Relaxed surfaces of Mo3I7BrHg2 (P-1)

Miller indices refer to the conventional cell with roughly a = 12.3 Å, b = 11.2 Å, c = 9.7 Å, alpha = 61.0°, beta = 98.2°, gamma = 129.4°. A slab's termination, or an adsorbate's site, needn't be the most stable one. Unless it was free, the lattice is the bulk crystal's, which may come from another functional.

A (1-20) slab (6 Br, 12 Hg, 42 I and 18 Mo atoms), relaxed in r2SCAN+rVV10 with the first 42 atoms held:
78
Lattice="9.7323 0 0 1.5652 19.2197 0 0 0 30.562" pbc="T T F"
I 10.273 8.777 11.6
Mo 5.071 7.363 11.761
Mo 3.265 9.286 11.933
I 8.615 12.799 11.94
I 7.829 16.628 11.942
I 5.964 9.961 12.347
Br 4.217 17.475 12.51
I 0.613 4.983 12.645
I 10.575 19.044 13.267
Br 6.971 6.552 13.403
I 5.224 14.067 13.565
I 3.359 7.4 13.97
I 2.573 11.228 13.973
Mo 7.923 14.741 13.979
Mo 6.117 16.665 14.151
I 10.647 15.251 14.313
Mo 8.675 17.233 14.513
Hg 6.593 3.955 14.579
I 5.253 0.096 14.689
Hg 8.7 2.386 14.688
I 3.924 3.71 15.02
I 9.428 9.107 15.542
Hg 4.651 10.431 15.874
I 8.099 12.721 15.873
Hg 6.758 8.862 15.982
Mo 6.242 14.804 16.049
I 4.27 16.786 16.249
Mo 8.8 15.372 16.411
I 1.046 1.589 16.589
I 9.993 5.417 16.592
Mo 6.994 17.295 16.583
I 9.693 17.97 16.997
Br 6.381 6.265 17.159
I 4.342 12.993 17.295
I 3.007 7.834 17.917
Br 10.7 14.561 18.052
I 7.388 2.856 18.214
I 4.737 0.017 18.622
Mo 0.354 3.531 18.629
I 7.088 15.409 18.619
Mo 8.281 5.454 18.801
I 3.079 4.04 18.962
I 4.079 8.647 7.289
I 4.92 4.832 7.394
Br 10.234 9.519 7.947
I 6.76 11.182 8.668
I 1.522 6.055 8.889
I 6.144 18.568 9.002
Mo 4.208 6.74 9.315
I 2.292 17.211 9.359
Mo 2.362 8.663 9.495
I 6.928 7.321 9.655
Hg 4.692 15.85 9.827
Mo 4.925 9.251 9.868
Hg 6.173 13.639 9.936
I 3.048 11.34 10.047
Hg 2.426 0.372 10.389
I 4.396 4.712 11.216
Mo 2.522 6.802 11.381
Hg 1.505 2.535 11.59
Hg 2.115 10.282 18.972
Mo 1.097 6.015 19.181
I 8.956 8.105 19.345
Hg 1.193 12.445 20.173
I 0.571 1.477 20.515
Hg 8.744 18.398 20.626
Mo 8.427 3.566 20.694
Hg 10.225 16.187 20.735
I 6.423 5.496 20.907
Mo 1.258 4.154 21.067
Mo 9.144 6.077 21.247
I 2.893 14.825 21.203
I 8.773 13.469 21.56
I 2.097 6.762 21.673
I 6.592 1.635 21.894
Br 3.118 3.298 22.615
I 8.432 7.985 23.168
I 9.273 4.17 23.273

A (1-20) slab (10 Br, 20 Hg, 70 I and 30 Mo atoms), relaxed in r2SCAN+rVV10 with the first 42 atoms held:
130
Lattice="9.7323 0 0 1.5652 19.2197 0 0 0 39.8613" pbc="T T F"
I 4.27 16.786 16.249
Mo 8.8 15.372 16.411
I 1.046 1.589 16.589
I 9.993 5.417 16.592
Mo 6.994 17.295 16.583
I 9.693 17.97 16.997
Br 6.381 6.265 17.159
I 4.342 12.993 17.295
I 3.007 7.834 17.917
Br 10.7 14.561 18.052
I 7.388 2.856 18.214
I 4.737 0.017 18.622
Mo 0.354 3.531 18.629
I 7.088 15.409 18.619
Mo 8.281 5.454 18.801
I 3.079 4.04 18.962
Mo 1.107 6.022 19.163
Hg 10.323 11.964 19.229
I 8.982 8.105 19.338
Hg 2.697 10.395 19.337
I 7.653 11.72 19.67
I 3.425 17.116 20.191
I 0.531 1.51 20.523
Hg 8.381 18.44 20.524
Hg 10.488 16.871 20.632
Mo 8.406 3.593 20.698
I 6.434 5.576 20.899
Mo 1.232 4.162 21.06
Mo 9.158 6.085 21.232
I 4.776 9.598 21.239
I 3.99 13.427 21.242
I 2.125 6.759 21.647
Br 10.11 14.274 21.809
I 6.506 1.782 21.944
I 6.736 15.843 22.567
Br 3.132 3.351 22.702
I 1.385 10.865 22.864
I 9.252 4.198 23.269
I 8.466 8.027 23.272
Mo 4.084 11.54 23.278
Mo 2.278 13.463 23.451
I 6.808 12.049 23.612
I 4.868 4.834 7.337
I 3.85 8.61 7.276
Br 9.986 9.35 8.049
I 6.51 11.169 8.574
I 6.019 18.177 8.748
I 1.456 5.917 8.89
Mo 4.117 6.698 9.283
Mo 2.192 8.543 9.524
I 2.082 16.97 9.533
I 6.816 7.38 9.571
Mo 4.745 9.232 9.834
Hg 4.45 15.599 9.906
I 2.797 11.242 10.064
Hg 6.123 13.561 10.056
Hg 2.498 0.119 10.236
I 4.43 4.67 11.182
Hg 1.535 2.243 11.428
Mo 2.473 6.665 11.376
Mo 5.006 7.355 11.705
I 10.155 8.533 11.705
I 8.505 12.902 11.823
Mo 3.122 9.187 11.935
I 7.804 16.68 11.942
I 5.807 9.975 12.306
I 0.607 4.619 12.515
Br 4.181 17.462 12.604
I 10.507 19.125 13.224
Br 6.99 6.573 13.322
I 5.213 14.052 13.588
I 3.322 7.29 13.95
I 2.447 11.161 13.993
Mo 7.911 14.758 13.968
Mo 6.107 16.666 14.164
I 10.642 15.27 14.283
Mo 8.667 17.244 14.513
I 5.235 0.109 14.676
Hg 8.619 2.397 14.743
Hg 6.597 4.092 14.682
I 3.922 3.693 15.074
I 9.372 9.102 15.616
Hg 4.533 10.404 15.82
I 8.104 12.727 15.849
Hg 6.698 8.933 15.999
Mo 6.243 14.803 16.053
Mo 4.835 14.032 23.809
Hg 2.815 0.682 23.862
I 2.974 16.109 24.012
Hg 6.545 18.432 24.041
I 0.141 0.514 24.246
I 5.591 5.923 24.787
Hg 0.894 7.218 25.118
Hg 2.916 5.524 25.179
I 4.277 9.506 25.185
Mo 2.411 11.591 25.348
I 10.168 13.566 25.578
Mo 4.971 12.17 25.698
I 6.19 2.325 25.911
Mo 3.167 14.077 25.893
I 8.631 17.674 25.869
I 5.865 14.784 26.273
Br 2.523 3.043 26.54
I 10.303 9.71 26.638
I 8.906 4.996 27.347
Br 6.897 11.374 27.257
I 5.271 18.86 27.555
Mo 6.391 0.428 27.927
I 3.274 12.155 27.919
I 2.573 15.933 28.038
I 9.09 1.083 28.157
Mo 4.506 2.261 28.157
Hg 7.978 7.373 28.433
Mo 7.039 2.951 28.486
I 5.083 4.946 28.68
Hg 7.015 9.497 29.625
Hg 4.955 15.274 29.805
I 8.281 17.594 29.797
Mo 4.768 0.384 30.027
Hg 6.628 13.236 29.955
Mo 7.321 1.073 30.337
I 2.697 2.235 30.29
I 8.996 11.865 30.328
Mo 5.396 2.918 30.578
I 8.057 3.699 30.972
I 5.059 10.658 31.113
I 4.568 17.666 31.288
Br 9.259 0.266 31.812
I 4.645 4.781 32.525
I 5.663 1.005 32.585

A (1-10) slab (4 Br, 8 Hg, 28 I and 12 Mo atoms), relaxed in r2SCAN+rVV10 with the first 26 atoms held:
52
Lattice="9.7323 0 0 3.7292 9.261 0 0 0 32.6288" pbc="T T F"
I 2.705 3.05 11.942
Mo 5.429 3.658 11.974
I 8.128 4.45 11.994
Mo 4.676 1.236 12.763
Mo 7.235 1.909 12.791
I 4.737 6.362 12.763
I 10.263 8.607 13.658
Br 9.135 2.032 14.618
I 5.523 3.049 14.683
I 2.777 0.295 14.75
Hg 6.816 6.627 14.808
I 11.592 5.315 15.185
Hg 8.922 5.325 15.689
Hg 8.758 0.376 16.94
I 6.088 0.386 17.444
Hg 4.861 8.335 17.821
I 2.425 2.652 17.946
I 5.171 5.406 17.879
Br 8.545 3.669 18.011
I 11.146 6.355 18.971
Mo 10.445 3.792 19.838
Mo 3.271 4.465 19.866
I 6.94 8.6 19.866
I 9.552 1.251 20.635
Mo 2.518 2.043 20.654
I 5.243 2.651 20.687
I 3.827 8.144 7.166
Hg 6.414 7.769 7.692
I 8.977 3.519 8.22
I 6.269 0.751 8.285
Br 2.704 1.661 8.368
Hg 8.527 6.355 8.373
I 5.202 4.433 9.292
Mo 4.539 1.865 10.19
Mo 7.103 2.567 10.212
I 10.812 6.717 10.192
Mo 6.362 0.142 11.008
I 9.085 0.761 11.021
I 7.406 8.58 11.056
I 8.595 4.94 21.608
Mo 11.317 5.559 21.621
I 4.271 6.382 21.572
Mo 10.577 3.134 22.416
Mo 3.408 3.836 22.439
I 10.597 8.245 22.437
I 2.745 1.268 23.337
Br 5.243 4.039 24.261
I 11.411 4.95 24.344
Hg 12.882 8.607 24.255
I 8.703 2.182 24.409
Hg 5.263 7.193 24.937
I 7.85 6.818 25.463

A (001) slab (4 Br, 8 Hg, 28 I and 12 Mo atoms), relaxed in r2SCAN+rVV10 with the first 20 atoms held:
52
Lattice="9.9837 0 0 3.9641 10.7584 0 0 0 29.6709" pbc="T T F"
I 6.835 4.94 11.569
Mo 2.178 4.038 11.976
Mo 4.707 3.239 12.14
Br 4.968 8.105 12.057
I 8.931 9.08 12.75
I 2.708 1.469 12.892
Hg 8.89 1.418 13.07
I 9.912 4.06 13.806
I 3.76 5.084 14.025
I 6.289 2.08 14.284
I 4.617 9.895 15.387
I 7.146 6.891 15.646
I 10.977 7.915 15.864
Hg 12 10.557 16.601
I 8.198 10.506 16.779
I 1.975 2.895 16.921
Mo 6.199 8.736 17.531
Br 5.938 3.87 17.614
Mo 8.728 7.937 17.695
I 4.071 7.035 18.102
I 11.011 5.852 7.248
I 3.527 2.894 7.551
I 7.313 3.961 7.749
Hg 8.516 6.528 8.561
I 4.567 6.527 8.697
I 12.262 9.68 8.777
Mo 2.572 4.738 9.43
Br 6.324 10.61 9.463
Mo 5.099 3.952 9.601
I 10.433 3.029 10.005
Mo 3.138 2.269 10.248
Hg 7.949 8.418 10.3
I 5.779 1.372 10.369
I 11.489 6.618 11.207
Hg 13.222 10.323 11.235
Mo 4.146 5.71 11.33
Mo 6.76 6.265 18.341
Hg 7.668 1.652 18.436
I 9.4 5.357 18.464
I 5.127 10.603 19.302
Hg 2.957 3.557 19.371
Mo 7.768 9.706 19.423
I 10.457 8.946 19.666
Mo 5.807 8.023 20.07
Br 4.582 1.365 20.208
Mo 8.334 7.237 20.241
I 8.627 2.295 20.894
I 6.339 5.448 20.974
Hg 2.39 5.447 21.11
I 3.593 8.014 21.922
I 7.379 9.081 22.12
I 9.879 6.123 22.423

A (-211) slab (4 Br, 8 Hg, 28 I and 12 Mo atoms), relaxed in r2SCAN+rVV10 with the first 24 atoms held:
52
Lattice="10.5577 0 0 3.228 16.0175 0 0 0 26.8779" pbc="T T F"
Mo 11.734 9.659 11.195
Hg 3.042 3.35 11.356
I 10.14 11.925 11.462
I 3.514 11.328 11.633
Mo 10.95 7.277 12.041
Mo 9.319 9.365 12.288
I 12.323 15.014 12.433
I 1.609 1.401 12.592
Hg 6.698 12.774 12.811
I 5.419 0.406 12.926
Br 5.004 4.229 13.267
I 8.467 6.895 13.273
I 8.487 2.742 13.605
Br 1.393 5.408 13.61
I 11.536 9.23 13.952
Hg 2.927 12.88 14.067
I 4.788 8.236 14.286
I 7.859 10.64 14.445
Mo 7.636 0.272 14.59
Mo 6.005 2.359 14.837
I 6.111 14.326 15.245
I 10.043 13.729 15.415
Hg 3.355 6.287 15.522
Mo 8.449 15.995 15.682
I 2.222 6.481 7.291
I 8.983 7.887 7.769
Br 8.532 11.654 8.16
I 12.045 10.218 8.474
I 3.693 0.04 8.771
Hg 3.426 4.8 9.213
Mo 11.199 7.746 9.451
Mo 9.547 9.84 9.687
I 6.534 5.72 9.947
I 10.383 5.181 10.259
Mo 8.771 7.438 10.523
Hg 6.683 14.205 10.632
I 6.98 9.541 10.771
I 2.974 7.573 10.995
I 3.424 2.064 15.883
I 9.975 0.096 16.107
Hg 2.942 11.449 16.246
Mo 8.183 2.199 16.355
I 6.572 4.456 16.619
I 10.42 3.917 16.931
Mo 10.635 15.814 17.191
Mo 5.755 1.891 17.427
Hg 2.971 4.837 17.665
I 2.704 9.596 18.107
I 8.138 15.436 18.404
Br 11.65 14 18.718
I 7.971 1.75 19.109
I 4.175 3.156 19.587

A (021) slab (6 Br, 12 Hg, 42 I and 18 Mo atoms), relaxed in r2SCAN+rVV10 with the first 46 atoms held:
78
Lattice="12.3279 0 0 -4.0363 16.267 0 0 0 30.196" pbc="T T F"
I -1.031 12.742 11.627
I 9.547 4.112 11.808
I 4.14 0.265 11.931
Hg 0.063 1.767 11.999
Mo 5.334 7.067 11.987
Br 7.814 0.743 12.06
Mo 7.335 8.79 12.117
Hg 6.517 16.191 12.372
I 0.985 9.527 12.545
I 2.587 13.543 12.868
I 4.835 9.627 12.991
I 6.437 13.644 13.314
Hg 0.905 6.98 13.487
Mo 0.087 14.381 13.742
Br 3.644 6.161 13.799
Hg -0.933 5.137 13.86
I 7.318 6.639 13.928
Mo 2.088 16.104 13.872
I 1.911 2.792 14.051
I 8.453 10.429 14.232
I -2.496 15.073 14.485
Mo 3.695 0.58 14.661
I 5.768 2.464 14.764
I -0.054 12.163 15.432
Mo 2.019 14.047 15.535
I 4.173 15.821 15.711
I 9.588 4.199 15.964
I 3.802 11.836 16.145
I -1.605 7.989 16.268
Hg 6.646 9.49 16.336
Mo -0.411 14.791 16.324
Br 2.069 8.466 16.397
Mo 5.627 0.247 16.454
Hg 4.809 7.647 16.709
I 11.604 0.984 16.882
I 0.879 5 17.205
I 3.126 1.084 17.328
I 4.729 5.1 17.651
Hg 7.488 14.703 17.824
Mo 10.706 5.837 18.079
Br -2.101 13.884 18.136
Mo 0.379 7.56 18.209
Hg 5.651 12.861 18.197
I 1.574 14.362 18.265
I 8.494 10.515 18.388
I 6.745 1.885 18.569
I 4.67 5.059 7.408
I 5.873 8.78 7.591
Br 9.56 9.286 7.73
I 8.319 5.824 8.523
Hg -0.288 8.386 8.641
I -0.061 5.701 8.73
Mo 5.821 6.649 9.399
Hg 1.255 10.362 9.377
Mo 7.843 8.375 9.532
I 3.792 11.504 9.66
I 3.259 7.374 10.163
Mo 5.429 9.133 10.318
I 7.521 10.996 10.427
I 5.699 4.432 11.114
Mo 7.763 6.32 11.197
I 9.927 8.076 11.406
I 8.114 6.551 18.79
Mo -2.049 8.307 18.999
I 0.014 10.195 19.082
I 10.52 3.631 19.769
Mo 0.284 5.494 19.878
I 2.454 7.253 20.033
I 1.922 3.123 20.536
Mo 10.198 6.252 20.664
Hg 4.459 4.265 20.819
Mo -0.108 7.979 20.797
I 5.774 8.927 21.466
Hg 6.002 6.241 21.555
I 9.722 8.803 21.673
Br 8.481 5.341 22.466
I -0.16 5.847 22.605
I 1.044 9.569 22.788

A (032) slab (8 Br, 16 Hg, 56 I and 24 Mo atoms), relaxed in r2SCAN+rVV10 with the first 64 atoms held:
104
Lattice="12.3279 0 0 2.547 24.3794 0 0 0 30.281" pbc="T T F"
I 13.982 21.207 11.713
I 8.332 6.102 11.838
Mo 0.752 1.291 11.944
I 3.619 11.739 12.021
Mo 13.626 23.951 12.123
I 6.729 2.092 12.235
I 12.182 6.28 12.259
Mo 7.833 8.8 12.371
Mo 5.832 7.081 12.549
I 5.511 21.012 12.473
I 10.579 2.27 12.656
I 7.476 11.544 12.78
Mo 5.403 9.672 13.014
Hg 8.355 18.738 13.078
I 3.249 7.895 13.157
I 12.431 17.248 13.278
Br 3.778 17.741 13.32
Hg 9.196 24.132 13.614
I 1.87 3.279 13.734
I 11.297 13.464 13.653
Hg 6.517 16.991 13.773
Br 11.936 23.382 14.068
I 3.282 23.875 14.109
I 9.918 8.849 14.231
Hg 7.359 22.385 14.31
Mo 7.764 7.072 14.373
I 5.691 5.2 14.607
I 2.587 14.474 14.732
Mo 7.335 9.663 14.838
I 10.203 20.111 14.914
Mo 5.334 7.944 15.017
I 13.313 10.464 15.129
I 6.437 14.652 15.153
Mo 2.088 17.172 15.264
I 9.547 5.005 15.367
Mo 12.415 15.453 15.443
I 4.835 10.642 15.549
I 14.059 19.916 15.674
Mo 11.986 18.044 15.908
Hg 12.391 2.73 15.971
I 9.832 16.267 16.05
I 4.14 1.241 16.172
Br 7.814 1.734 16.213
Hg 0.905 8.125 16.508
I 5.552 21.836 16.547
I 8.453 11.651 16.628
Hg 10.554 0.983 16.667
Br 3.644 7.375 16.961
I 7.318 7.868 17.003
I 4.173 17.221 17.124
Hg 11.395 6.378 17.203
Mo 2.019 15.444 17.267
I 12.274 13.571 17.501
I 9.17 22.846 17.625
Mo 13.918 18.035 17.732
I 1.911 4.104 17.808
Mo 11.917 16.316 17.91
I 7.568 18.836 18.022
I 13.021 23.024 18.046
Mo 6.124 1.164 18.158
I 3.802 13.376 18.26
Mo 6.67 23.825 18.337
I 11.418 19.014 18.443
I 5.768 3.909 18.568
I 11.622 0.49 7.49
Br 2.982 1.015 7.543
I 12.963 21.173 7.956
Hg 5.453 0.278 8.601
I 4.284 22.12 8.929
Hg 7.011 2.343 8.965
I 9.54 3.529 9.047
I 8.225 22.027 9.149
Mo 1.26 0.43 9.476
Mo 14.113 23.087 9.645
I 0.936 3.168 9.896
Mo 11.174 1.313 10.113
I 11.552 23.933 10.27
I 5.856 8.855 10.392
Br 9.504 9.388 10.407
I 4.722 5.137 10.757
I 3.344 0.461 11.371
Mo 3.724 23.077 11.474
Hg 12.069 8.908 11.552
Hg 12.947 11.339 12.105
Hg 6.803 13.777 18.176
Hg 7.68 16.208 18.729
Mo 3.698 2.039 18.807
I 1.531 0.275 18.91
I 2.7 19.979 19.524
Br 10.246 15.728 19.874
I 13.894 16.261 19.889
I 8.198 1.183 20.011
Mo 8.576 23.802 20.168
I 6.486 21.947 20.385
Mo 5.636 2.029 20.636
Mo 3.615 0.307 20.806
I 11.525 3.089 21.132
I 10.21 21.587 21.234
Hg 12.739 22.773 21.316
I 3.138 2.995 21.352
Hg 11.75 0.459 21.68
I 6.786 3.942 22.325
Br 4.44 24.101 22.738
I 5.581 0.247 22.791

A (012) slab (6 Br, 12 Hg, 42 I and 18 Mo atoms), relaxed in r2SCAN+rVV10 with the first 48 atoms held:
78
Lattice="12.3279 0 0 -0.8698 14.7291 0 0 0 31.6346" pbc="T T F"
I 4.835 10.313 11.664
I 0.985 9.873 11.784
I 8.453 11.785 11.79
Hg 6.52 1.699 12.08
I 3.802 14.135 12.136
Mo 7.833 6.676 12.182
Mo 5.403 7.721 12.469
I -0.054 13.658 12.759
Br 11.097 2.125 13.013
Hg -0.066 5.392 12.962
I 2.443 2.462 13.374
I 5.848 5.162 13.47
Br 9.522 5.5 13.832
Hg 8.358 2.232 13.883
I 7.476 8.695 14.085
Mo 2.019 14.632 14.375
Mo 0.459 0.948 14.663
I 3.619 8.219 14.708
Hg 1.771 5.926 14.765
I 11.297 10.568 15.055
I 6.437 12.481 15.061
I 2.587 12.04 15.181
Mo 0.087 13.205 15.511
I 9.832 14.185 15.774
I 5.043 0.89 15.86
Mo 2.46 1.871 16.124
I -0.04 3.036 16.454
I 8.438 2.595 16.574
I 3.578 4.507 16.58
I 11.256 6.857 16.926
Hg 0.776 9.15 16.87
Mo 2.088 14.127 16.972
Mo 0.528 0.443 17.259
I 7.399 6.381 17.549
Br 5.352 9.576 17.803
Hg 6.517 12.843 17.752
I 9.027 9.914 18.164
I 0.103 12.613 18.26
Br 3.778 12.951 18.622
Hg 2.613 9.684 18.673
I 2.601 1.417 18.875
Mo 9.472 7.355 19.165
I 11.072 0.941 19.498
Mo 7.042 8.4 19.453
Hg 8.355 13.377 19.555
I 6.422 3.291 19.845
I 1.562 5.203 19.85
I 10.04 4.762 19.971
I 9.315 6.604 7.156
I 5.655 6.221 7.97
Hg 11.755 7.457 8.105
Br 3.665 9.429 8.17
I 7.309 9.774 8.618
Hg 1.241 8.909 9.271
Mo 7.743 7.194 9.582
Mo 5.335 8.238 9.882
I 4.775 3.118 10.203
I -0.095 4.872 10.232
I 8.353 4.604 10.391
Mo 5.842 5.756 10.72
I 3.256 6.7 11.012
I 9.913 8.164 11.074
Mo 7.343 9.179 11.346
Mo 7.532 5.897 20.289
I 4.962 6.912 20.56
I 11.618 8.376 20.623
Mo 9.033 9.32 20.915
I 6.522 10.472 21.244
I 2.642 10.204 21.403
I 10.1 11.958 21.432
Mo 9.54 6.838 21.753
Mo 7.132 7.882 22.053
Hg 1.306 6.167 22.364
I 7.566 5.302 23.017
Br 11.21 5.646 23.465
Hg 3.119 7.619 23.53
I 9.22 8.855 23.665
I 5.56 8.472 24.479

A (-142) slab (10 Br, 20 Hg, 70 I and 30 Mo atoms), relaxed in r2SCAN+rVV10 with the first 88 atoms held:
130
Lattice="16.7603 0 0 -2.942 20.6746 0 0 0 31.9158" pbc="T T F"
I -1.25 9.517 11.541
I -0.004 13.249 11.613
Mo 9.216 1.64 11.962
Hg 11.203 9.43 12.099
Mo 3.823 10.45 12.057
Mo 8.026 3.972 12.329
Hg 0.646 4.992 12.287
Br 12.657 11.902 12.31
Mo 2.632 12.782 12.424
I 11.852 1.173 12.773
I 13.099 4.905 12.845
I 13.079 15.528 12.956
Hg -0.701 7.091 13.119
I 9.673 17.561 13.081
Mo 10.523 3.605 13.19
I 8.75 9.908 13.165
I 5.498 20.017 13.35
I 5.238 12.442 13.378
I 9.32 6.104 13.546
I 9.58 13.679 13.518
Mo 7.236 1.841 13.706
I 6.068 16.213 13.731
I 5.144 8.559 13.815
Hg -1.242 19.03 13.777
I 1.739 10.592 13.94
I 4.661 0.541 14.051
I 5.907 4.273 14.123
Mo 12.185 13.339 14.472
Hg 0.353 0.454 14.609
Mo 9.734 1.474 14.567
Br 2.16 14.219 14.586
Br 1.808 2.926 14.82
Mo 10.994 15.671 14.839
Hg 3.615 16.691 14.797
Mo 8.543 3.806 14.934
I 14.821 12.872 15.283
I -0.693 16.604 15.355
I 2.229 6.553 15.466
I -1.176 8.586 15.591
Hg 2.268 18.79 15.629
I 14.661 0.932 15.675
Mo 13.492 15.304 15.7
I 11.149 3.466 15.888
I 11.409 11.041 15.86
I 15.491 4.703 16.028
I 12.289 17.803 16.056
I 11.978 7.237 16.241
Mo 10.205 13.54 16.216
Hg 4.669 10.054 16.287
I 8.113 20.258 16.324
I 7.65 1.617 16.45
I 7.63 12.24 16.561
I 8.876 15.972 16.632
Mo 1.336 4.363 16.982
Br 8.071 5.243 17.096
Hg 3.322 12.153 17.119
Mo 12.703 13.173 17.077
Mo 0.145 6.695 17.349
Hg 9.525 7.715 17.307
Br 4.777 14.625 17.33
Mo 11.512 15.505 17.444
I 3.972 3.896 17.793
I 5.218 7.628 17.865
I 5.198 18.252 17.976
Hg 8.179 9.814 18.139
I 1.793 20.285 18.101
Mo 2.643 6.328 18.21
I 0.869 12.631 18.185
I 0.559 2.065 18.37
I 14.117 15.165 18.398
I 1.699 16.402 18.538
I 1.439 8.827 18.566
Mo -0.644 4.564 18.726
Hg 10.579 1.078 18.797
I 14.024 11.283 18.834
I -1.813 18.936 18.751
I 10.619 13.316 18.96
I 13.541 3.264 19.071
I 14.787 6.997 19.142
Mo 4.305 16.062 19.492
Hg 9.233 3.177 19.629
Mo 1.853 4.197 19.587
Br 11.04 16.942 19.606
Hg 12.494 19.414 19.817
Mo 3.114 18.394 19.859
Mo 0.663 6.529 19.954
I 6.941 15.595 20.303
I 8.187 19.327 20.375
Br 3.781 9.075 7.426
I 4.18 12.769 7.93
I 0.855 14.812 8.152
I 0.719 10.928 8.483
Mo 3.323 10.581 9.44
Br 9.7 0.172 9.82
Mo 2.121 12.942 9.806
I 7.324 13.694 10.238
Hg 5.249 18.485 10.213
I 5.939 10.116 10.28
I 2.603 18.968 10.35
I 10.085 3.827 10.443
Hg 6.801 16.412 10.529
I 6.735 5.871 10.689
Mo 4.62 12.55 10.667
I 2.516 8.277 10.862
I 6.623 1.991 11.005
I 2.122 3.23 10.978
I 3.425 15.057 11.034
Mo 1.34 10.811 11.191
Hg 12.826 7.452 11.854
Hg 13.813 0.718 20.062
Mo 5.597 18.033 20.725
I 7.757 4.939 20.938
I 3.256 6.179 20.911
I 3.512 13.787 20.882
I 4.421 20.567 21.054
I 3.144 2.298 21.227
Mo 2.317 16.294 21.249
Hg 0.136 12.432 21.387
I -0.207 4.342 21.473
I 4.334 9.876 21.566
I 0.998 18.728 21.636
Hg 1.688 10.359 21.703
I -0.387 15.15 21.678
Br 0.179 7.997 22.096
Mo 4.816 15.902 22.11
Mo 3.614 18.263 22.476
I 6.218 17.916 23.433
I 6.082 14.032 23.764
I 2.757 16.075 23.986
Br 3.155 19.769 24.49

A (1-11) slab (4 Br, 8 Hg, 28 I and 12 Mo atoms), relaxed in r2SCAN+rVV10 with the first 26 atoms held:
52
Lattice="9.9837 0 0 -2.3842 16.8265 0 0 0 27.7275" pbc="T T F"
I 6.835 8.603 11.505
Mo 3.126 5.632 11.629
I 8.323 1.991 12.003
Br 2.303 3.179 12.142
I 5.766 4.884 12.163
Mo 2.178 8.008 12.296
I 4.617 14.784 12.467
Mo 4.707 7.387 12.824
Hg 2.016 15.949 13.212
I -1.786 15.99 13.393
I 3.76 9.912 13.588
Hg 9.311 3.733 13.838
I 0.994 13.278 13.838
Hg 3.979 1.627 13.89
I -0.071 8.909 13.889
I 7.146 12.276 14.139
I 2.708 6.198 14.334
Hg 8.89 6.238 14.516
Mo 6.199 14.801 14.904
I 6.289 7.403 15.26
Mo -1.256 14.179 15.432
I 7.525 0.477 15.564
Br 1.004 2.182 15.586
I 4.967 3.37 15.725
Mo -2.204 16.555 16.098
I 4.071 13.584 16.223
I 0.964 7.446 7.296
I 4.538 8.619 8.198
Hg 8.47 8.598 8.274
I 7.3 5.938 8.602
I 3.493 4.897 8.957
Hg 7.989 11.037 9.135
Mo 2.555 7.42 9.733
I -1.402 13.422 10.154
Mo 5.082 6.795 10.253
Br 5.014 11.556 10.342
I 1.523 9.957 10.393
Mo 4.157 9.173 10.922
I 0.434 6.194 11.051
I 0.488 15.994 16.676
Mo 6.749 13.015 16.806
I -0.6 12.23 17.335
Br 5.892 10.632 17.385
Mo 5.824 15.392 17.475
I 2.324 8.765 17.574
Mo -1.633 14.767 17.994
Hg 2.917 11.15 18.592
I 9.798 0.464 18.771
I 3.607 16.249 19.126
Hg 2.436 13.59 19.453
I 6.368 13.569 19.53
I -0.041 14.741 20.432

A (-111) slab (4 Br, 8 Hg, 28 I and 12 Mo atoms), relaxed in r2SCAN+rVV10 with the first 36 atoms held:
52
Lattice="9.9837 0 0 0.3287 10.5525 0 0 0 33.1617" pbc="T T F"
I 0.982 0.255 11.678
Mo 5.422 7.782 11.655
Hg 9.219 3.496 11.942
I 3.037 3.666 11.867
Mo 2.893 8.42 12.164
Mo 5.035 5.378 12.743
I 4.891 10.132 13.039
Hg 8.693 10.302 12.964
I 6.618 2.99 13.229
Mo 2.507 6.015 13.251
I 7.164 6.906 13.682
Mo 4.473 7.586 14.115
I 0.258 4.626 14.442
I 1.834 8.255 14.746
I 4.088 5.114 15.368
I 2.304 1.489 15.545
Hg 8.272 10.119 15.553
Br 5.297 8.562 16.424
Br 6.267 1.581 16.738
Hg 3.292 0.024 17.609
I 9.26 8.655 17.616
I 7.475 5.029 17.794
I 9.73 1.889 18.415
I 1.322 5.518 18.72
Mo 7.091 2.557 19.046
I 4.4 3.237 19.48
Mo 9.057 4.128 19.911
I 4.946 7.154 19.933
I 6.672 0.012 20.123
Hg 3.199 10.395 20.198
Mo 6.528 4.766 20.419
Mo 8.671 1.724 20.998
Hg 2.345 6.648 21.219
I 8.527 6.478 21.294
Mo 6.142 2.362 21.506
I 0.598 9.888 21.484
I 0.584 1.845 7.193
Br 2.644 5.208 8.553
Hg 10.042 2.92 9.526
I 3.828 8.688 9.544
I 6.099 5.521 10.153
I 7.623 9.258 10.466
Mo 3.442 6.209 10.783
I 0.754 6.89 11.247
I 0.826 3.254 21.915
Mo 8.121 3.934 22.379
I 3.941 0.885 22.696
I 5.465 4.622 23.009
I 7.736 1.456 23.617
Hg 1.522 7.224 23.636
Br 8.92 4.935 24.609
I 0.995 8.299 25.969
